Crystal record: CsK2MnS4 (I-42m)

CsK2MnS4 was modelled from CsK2MnO4 (I-42m; itself a constructed crystal) by replacing O by S.

Method
We optimised the atoms and lattice with plane-wave HSE06 in VASP, keeping the symmetry. We then ran local-orbital LDA+U (SIESTA; U = 4.5 eV on Mn 3d) and TASK (GPAW) on the result. For comparison we relaxed it with r2SCAN (VASP).

Computing times, on virtual CPUs of a shared Intel Xeon server
Method | k-points | One run
HSE06 (VASP) | 3×3×3 | not given
r2SCAN (VASP) | 5×5×5 | not given
LDA+U (SIESTA) | 5×5×5 | 57 s on 4 CPUs
mBJ (VASP) | 5×5×5 | not given
TASK (GPAW) | 5×5×5 | not given
RS-DDH (VASP) | 3×3×3 | not given
One run is the wall time to compute the 8-atom cell from scratch, at fixed geometry with those k-points, plus any analysis of its bands, orbitals and charges, which differs between methods. One run of RS-DDH (VASP) leaves out the run for its permittivity. Semilocal runs correct the energies, forces and stresses of HSE06 (VASP) for a coarse k-mesh, and a single run's time leaves them out.

A machine-learned potential finds that this structure, once disturbed, distorts and gains at least 13 meV per atom. The formation energy's elemental references include antiferromagnetic fcc Mn and the S8 molecule. TASK is a meta-GGA for band gaps, whose exchange depends strongly on the kinetic energy density, with LDA correlation. The HSE06 k-mesh is coarse, which can put its gap about 0.05 eV off. The spins were started parallel, and another order may lie lower.

Structure
The crystal is tetragonal (I-42m). Its primitive cell in POSCAR format:
CsK2MnS4
1.0
-3.8909 3.8909 4.391
3.8909 -3.8909 4.391
3.8909 3.8909 -4.391
S K Mn Cs
4 2 1 1
Direct
0.5237 0.5237 0.3179
0.4763 0.7942 0
0.2058 0.2058 0.6821
0.7942 0.4763 0
0.75 0.25 0.5
0.25 0.75 0.5
0.5 0.5 0
0 0 0

Properties
Band gap (eV): HSE06 gives 2.00, r2SCAN gives 1.27, LDA+U gives 0.82, TASK gives 1.24
Formation energy (eV/atom): HSE06 gives −0.813, r2SCAN gives −1.060
Spin moment per atom (μB): HSE06 gives 0.25, r2SCAN gives 0.25, LDA+U gives 0.25, TASK gives 0.25
Volume per atom (Å³): HSE06 gives 33.24, r2SCAN gives 32.66
Harmonic-mean hole mass (m_e): LDA+U gives 3.10

The hybrid RS-DDH in the program VASP disagrees on the band gap, giving 2.66 eV. PBEsol+DMFT in the program w2dynamics has no result, as its self-consistent loop didn't settle.